Relaxed structures from a DFT study of HexSH adsorbed on dried amorphous SiO2, with strained, exposed Si and 1.4 free OH per nm²

They can include metastable forms and reference structures, such as a clean host or a free molecule. Learned potentials proposed many of the starting structures, and made any amorphous part.

A slab (C6H22O58SSi29), relaxed in r2SCAN+rVV10 with the first 34 atoms held:
116
Lattice="12.0481 0 0 -0.1842 12.0409 0 0 0 34" pbc="T T F"
H 6.495 8.504 5
H 1.397 2.37 5.221
H 5.891 4.253 5.189
H 11.44 11.547 5.236
O 0.269 11.591 5.618
O 0.771 2.226 5.933
O 8.161 3.645 6.092
H 10.633 4.226 6.212
Si 6.606 3.958 6.436
Si 6.571 8.685 6.449
Si 0.771 0.764 6.654
O 7.192 10.182 6.744
H 2.94 4.14 6.884
Si 9.444 3.98 7.027
O 5.941 2.668 7.147
O 7.549 7.546 7.092
O 5.076 8.57 7.086
O 2.237 0.405 7.21
O 6.488 5.182 7.481
O 9.145 0.083 7.704
O 11.695 0.874 7.784
O 9.067 5.368 7.81
O 3.884 10.753 7.875
O 9.703 2.679 7.951
Si 7.654 6.183 7.968
Si 7.948 10.878 8
Si 3.326 0.06 8.346
Si 10.2 1.178 8.301
Si 4.285 9.267 8.312
O 8.806 9.659 8.647
O 2.967 8.441 8.835
O 6.863 11.426 9.101
O 5.329 9.28 9.562
O 2.308 11.819 9.685
Si 2.995 4.282 8.362
O 3.076 5.875 8.536
Si 5.356 2.494 8.631
O 4.487 1.138 8.656
O 4.355 3.689 9.017
O 1.761 3.62 9.208
O 7.377 6.419 9.545
O 6.667 2.603 9.564
Si 2.871 7.039 9.608
O 10.409 1.046 9.88
Si 9.164 9.516 10.245
O 1.418 6.795 10.29
O 10.643 10.069 10.56
O 9.19 3.199 10.697
O 4.109 7.121 10.666
Si 7.112 11.611 10.69
Si 7.709 2.535 10.775
Si 1.367 3.29 10.759
O 9.026 7.994 10.772
O 11.816 3.093 10.872
O 8.075 0.962 10.977
Si 10.472 2.209 11.004
Si 7.734 7.035 10.993
Si 5.048 8.428 10.956
O 8.067 10.378 11.079
Si 2.037 0.276 11.163
O 2.107 1.914 11.235
O 6.467 7.912 11.522
O 0.328 11.874 11.471
O 1.758 4.601 11.678
O 5.842 11.796 11.686
Si 1.2 6.143 11.762
Si 11.349 10.681 11.893
O 4.291 9.37 12.02
O 6.993 3.114 12.078
O 8.051 5.921 12.119
O 11.724 6.108 12.332
O 2.832 11.632 12.269
O 10.393 1.472 12.422
O 0.266 9.499 12.47
O 1.946 7.251 12.719
O 10.179 11.143 12.931
Si 3.609 10.424 13.038
Si 6.291 0.032 13.311
Si 9.405 0.476 13.366
Si 1.201 8.552 13.392
H 4.417 3.87 13.546
O 7.713 11.685 13.498
Si 7.366 2.741 13.616
Si 8.193 5.732 13.736
H 2.977 1.828 13.794
O 6.169 1.584 13.886
Si 11.368 6.359 13.921
O 2.453 9.545 13.874
O 4.85 11.143 13.897
O 8.702 1.93 13.978
H 1.646 2.932 14.045
H 3.197 5.023 14.072
O 9.762 6.118 14.092
O 7.664 4.248 14.226
O 0.051 7.793 14.341
C 3.959 4.327 14.428
H 7.29 7.679 14.366
H 11.461 2.296 14.501
C 2.402 2.335 14.573
O 7.228 6.74 14.557
H 1.35 0.467 14.834
H 11.709 4.401 14.891
H 4.723 4.909 14.947
O 0.074 5.267 14.87
H 11.276 11.65 15.17
C 3.345 3.264 15.331
S 10.409 0.39 15.478
C 1.723 1.289 15.459
C 11.315 1.984 15.538
H 4.136 2.654 15.782
H 10.603 2.657 16.018
H 2.473 0.841 16.118
H 2.819 3.754 16.158
C 0.579 1.861 16.305
H 0.851 2.865 16.645
H 0.417 1.27 17.21

A slab (C6H22O58SSi29), relaxed in r2SCAN+rVV10 with the first 34 atoms held:
116
Lattice="12.0481 0 0 -0.1842 12.0409 0 0 0 34" pbc="T T F"
H 6.495 8.504 5
H 1.397 2.37 5.221
H 5.891 4.253 5.189
H 11.44 11.547 5.236
O 0.269 11.591 5.618
O 0.771 2.226 5.933
O 8.161 3.645 6.092
H 10.633 4.226 6.212
Si 6.606 3.958 6.436
Si 6.571 8.685 6.449
Si 0.771 0.764 6.654
O 7.192 10.182 6.744
H 2.94 4.14 6.884
Si 9.444 3.98 7.027
O 5.941 2.668 7.147
O 7.549 7.546 7.092
O 5.076 8.57 7.086
O 2.237 0.405 7.21
O 6.488 5.182 7.481
O 9.145 0.083 7.704
O 11.695 0.874 7.784
O 9.067 5.368 7.81
O 3.884 10.753 7.875
O 9.703 2.679 7.951
Si 7.654 6.183 7.968
Si 7.948 10.878 8
Si 3.326 0.06 8.346
Si 10.2 1.178 8.301
Si 4.285 9.267 8.312
O 8.806 9.659 8.647
O 2.967 8.441 8.835
O 6.863 11.426 9.101
O 5.329 9.28 9.562
O 2.308 11.819 9.685
Si 2.993 4.283 8.363
O 3.065 5.876 8.543
Si 5.357 2.496 8.631
O 4.486 1.139 8.657
O 4.355 3.691 9.016
O 1.76 3.619 9.21
O 7.374 6.421 9.544
O 6.67 2.606 9.563
Si 2.866 7.042 9.615
O 10.411 1.048 9.88
Si 9.162 9.516 10.245
O 1.419 6.799 10.31
O 10.64 10.069 10.561
O 9.194 3.197 10.706
O 4.108 7.124 10.669
Si 7.112 11.613 10.69
Si 7.712 2.536 10.775
Si 1.37 3.29 10.763
O 9.024 7.994 10.772
O 11.82 3.092 10.882
O 8.075 0.963 10.975
Si 10.476 2.205 11.012
Si 7.731 7.036 10.992
Si 5.046 8.431 10.957
O 8.066 10.379 11.08
Si 2.038 0.276 11.161
O 2.11 1.913 11.235
O 6.465 7.915 11.523
O 0.327 11.872 11.458
O 1.772 4.599 11.682
O 5.842 11.798 11.685
Si 1.209 6.139 11.782
Si 11.354 10.678 11.891
O 4.289 9.374 12.019
O 6.991 3.115 12.075
O 8.047 5.921 12.116
O 2.829 11.636 12.272
O 10.402 1.457 12.425
O 11.739 6.088 12.368
O 0.281 9.497 12.45
O 1.953 7.247 12.74
O 10.193 11.139 12.942
Si 3.609 10.428 13.039
Si 6.291 0.034 13.31
Si 9.407 0.466 13.37
Si 1.203 8.558 13.392
O 7.713 11.683 13.496
Si 7.37 2.743 13.612
Si 8.181 5.736 13.733
H 0.565 0.654 13.847
H 1.312 3.035 13.84
O 6.174 1.585 13.886
H 2.612 1.866 13.862
Si 11.355 6.374 13.943
O 2.455 9.55 13.877
O 4.851 11.145 13.896
O 8.709 1.935 13.962
O 9.745 6.137 14.094
O 7.658 4.25 14.224
H 7.243 7.676 14.33
O 0.041 7.815 14.336
C 1.807 2.287 14.471
O 7.203 6.742 14.544
H 4.184 3.551 14.572
H 2.935 4.782 14.615
C 0.82 1.162 14.779
H 11.108 2.432 14.781
O 0.031 5.308 14.941
C 3.449 4.033 15.227
H 11.57 4.524 15.156
H 1.284 0.423 15.442
C 11.582 1.674 15.408
H 10.914 11.351 15.441
S 10.283 0.377 15.542
C 2.435 2.984 15.672
H 4.888 5.446 16.031
H 2.931 2.239 16.308
H 1.671 3.47 16.291
H 11.728 2.065 16.414
C 4.159 4.716 16.387
H 4.691 3.987 17.004
H 3.445 5.237 17.03

A slab (C6H22O58SSi29), relaxed in r2SCAN+rVV10 with the first 34 atoms held:
116
Lattice="12.0481 0 0 -0.1842 12.0409 0 0 0 34" pbc="T T F"
H 6.495 8.504 5
H 1.397 2.37 5.221
H 5.891 4.253 5.189
H 11.44 11.547 5.236
O 0.269 11.591 5.618
O 0.771 2.226 5.933
O 8.161 3.645 6.092
H 10.633 4.226 6.212
Si 6.606 3.958 6.436
Si 6.571 8.685 6.449
Si 0.771 0.764 6.654
O 7.192 10.182 6.744
H 2.94 4.14 6.884
Si 9.444 3.98 7.027
O 5.941 2.668 7.147
O 7.549 7.546 7.092
O 5.076 8.57 7.086
O 2.237 0.405 7.21
O 6.488 5.182 7.481
O 9.145 0.083 7.704
O 11.695 0.874 7.784
O 9.067 5.368 7.81
O 3.884 10.753 7.875
O 9.703 2.679 7.951
Si 7.654 6.183 7.968
Si 7.948 10.878 8
Si 3.326 0.06 8.346
Si 10.2 1.178 8.301
Si 4.285 9.267 8.312
O 8.806 9.659 8.647
O 2.967 8.441 8.835
O 6.863 11.426 9.101
O 5.329 9.28 9.562
O 2.308 11.819 9.685
Si 2.993 4.281 8.364
O 3.053 5.874 8.549
Si 5.357 2.497 8.631
O 4.484 1.142 8.657
O 4.358 3.696 9.015
O 1.767 3.608 9.213
O 7.374 6.421 9.543
O 6.667 2.609 9.565
Si 2.864 7.044 9.617
O 10.41 1.042 9.878
Si 9.169 9.513 10.243
O 1.413 6.813 10.313
O 10.649 10.064 10.554
O 9.195 3.195 10.697
O 4.107 7.122 10.669
Si 7.119 11.609 10.689
Si 7.714 2.534 10.773
Si 1.365 3.285 10.764
O 9.028 7.991 10.771
O 11.816 3.089 10.865
O 8.076 0.962 10.969
Si 10.475 2.202 11.005
Si 7.733 7.034 10.992
Si 5.049 8.429 10.956
O 8.076 10.377 11.078
Si 2.045 0.275 11.168
O 2.108 1.915 11.256
O 6.468 7.915 11.521
O 0.338 11.866 11.47
O 1.749 4.603 11.681
O 5.853 11.784 11.69
Si 1.193 6.145 11.778
Si 11.361 10.671 11.887
O 4.29 9.369 12.019
O 7.002 3.111 12.079
O 8.04 5.914 12.113
O 2.844 11.637 12.274
O 10.407 1.453 12.414
O 11.728 6.104 12.372
O 0.288 9.483 12.439
O 1.952 7.232 12.752
O 10.202 11.125 12.938
Si 3.622 10.428 13.04
Si 6.316 0.018 13.313
Si 9.43 0.466 13.372
H 4.871 3.916 13.405
Si 1.21 8.558 13.391
O 7.737 11.669 13.496
Si 7.39 2.732 13.613
H 3.329 4.7 13.627
H 3.299 2.094 13.722
Si 8.178 5.736 13.733
O 6.202 1.568 13.883
Si 11.332 6.39 13.945
O 2.461 9.549 13.876
O 4.868 11.134 13.899
O 8.72 1.918 13.971
C 4.068 4.071 14.127
O 9.726 6.194 14.084
O 7.686 4.24 14.223
O 0.056 7.82 14.35
H 7.247 7.661 14.374
H 1.385 3.339 14.538
O 7.175 6.719 14.541
C 3.444 2.755 14.582
H 11.287 2.51 14.775
H 4.473 4.637 14.97
O 11.92 5.253 14.953
H 11.414 11.837 15.088
H 0.792 5.341 15.213
H 1.452 0.928 15.282
H 4.129 2.23 15.253
C 2.11 2.98 15.275
S 10.441 0.368 15.462
C 11.068 2.066 15.745
C 1.552 1.758 15.995
H 2.227 3.783 16.02
H 10.21 2.588 16.165
H 2.279 1.42 16.74
C 0.218 2.05 16.686
H 0.273 3.041 17.148
H 0.033 1.343 17.5

A slab (C6H22O58SSi29), relaxed in r2SCAN+rVV10 with the first 34 atoms held:
116
Lattice="12.0481 0 0 -0.1842 12.0409 0 0 0 34" pbc="T T F"
H 6.495 8.504 5
H 1.397 2.37 5.221
H 5.891 4.253 5.189
H 11.44 11.547 5.236
O 0.269 11.591 5.618
O 0.771 2.226 5.933
O 8.161 3.645 6.092
H 10.633 4.226 6.212
Si 6.606 3.958 6.436
Si 6.571 8.685 6.449
Si 0.771 0.764 6.654
O 7.192 10.182 6.744
H 2.94 4.14 6.884
Si 9.444 3.98 7.027
O 5.941 2.668 7.147
O 7.549 7.546 7.092
O 5.076 8.57 7.086
O 2.237 0.405 7.21
O 6.488 5.182 7.481
O 9.145 0.083 7.704
O 11.695 0.874 7.784
O 9.067 5.368 7.81
O 3.884 10.753 7.875
O 9.703 2.679 7.951
Si 7.654 6.183 7.968
Si 7.948 10.878 8
Si 3.326 0.06 8.346
Si 10.2 1.178 8.301
Si 4.285 9.267 8.312
O 8.806 9.659 8.647
O 2.967 8.441 8.835
O 6.863 11.426 9.101
O 5.329 9.28 9.562
O 2.308 11.819 9.685
Si 2.971 4.295 8.353
O 3.071 5.886 8.524
Si 5.337 2.509 8.634
O 4.487 1.14 8.652
O 4.323 3.693 9.005
O 1.731 3.642 9.194
O 7.399 6.403 9.555
Si 2.863 7.042 9.604
O 6.583 2.666 9.652
O 10.464 1.078 9.869
O 1.401 6.805 10.264
Si 9.116 9.533 10.277
O 9.167 3.253 10.536
O 4.096 7.125 10.669
O 10.533 10.172 10.722
Si 7.074 11.629 10.68
O 8.107 0.949 10.837
Si 7.731 2.527 10.755
Si 1.363 3.325 10.755
O 9.018 8.003 10.786
Si 10.448 2.299 10.92
O 11.806 3.155 10.886
Si 7.748 7.008 11.015
Si 5.054 8.419 10.956
O 7.962 10.347 11.086
Si 2.031 0.3 11.16
O 2.096 1.94 11.216
O 6.459 7.866 11.527
O 0.315 11.924 11.501
O 1.776 4.636 11.658
O 5.801 11.926 11.651
Si 1.199 6.177 11.751
O 4.327 9.391 12.017
Si 11.342 10.765 12.008
O 7.226 2.972 12.199
O 8.091 5.905 12.153
O 10.184 1.594 12.328
O 11.739 6.125 12.338
O 2.834 11.645 12.251
O 0.234 9.565 12.553
O 1.942 7.319 12.669
Si 3.615 10.441 13.022
O 10.258 11.321 13.14
Si 6.27 0.083 13.283
Si 9.349 0.521 13.251
O 7.704 11.72 13.327
Si 1.204 8.584 13.415
H 3.314 5.143 13.571
Si 7.545 2.651 13.759
H 2.143 2.995 13.826
Si 8.291 5.687 13.771
H 3.778 2.382 13.883
O 2.475 9.568 13.866
O 4.858 11.179 13.869
O 6.264 1.578 13.997
Si 11.444 6.337 13.952
H 4.93 4.733 14.094
O 9.835 6.116 14.121
O 8.824 1.746 14.267
O 7.861 4.17 14.285
O 0.092 7.795 14.362
C 2.942 2.7 14.514
C 3.94 5.031 14.46
H 4.427 7.144 14.525
H 7.292 7.573 14.45
O 7.279 6.628 14.611
H 2.288 0.651 14.701
H -0.029 4.33 14.862
O 0.207 5.278 14.855
S 11.857 2.083 15.15
C 4.033 6.366 15.182
C 3.357 3.92 15.329
C 2.491 1.508 15.353
H 3.044 6.681 15.525
H 2.487 4.323 15.858
H 3.306 1.204 16.019
H 10.943 2.208 16.126
H 4.085 3.626 16.096
H 4.691 6.303 16.051
C 1.264 1.762 16.219
H 1.038 0.887 16.827
H 1.411 2.62 16.875
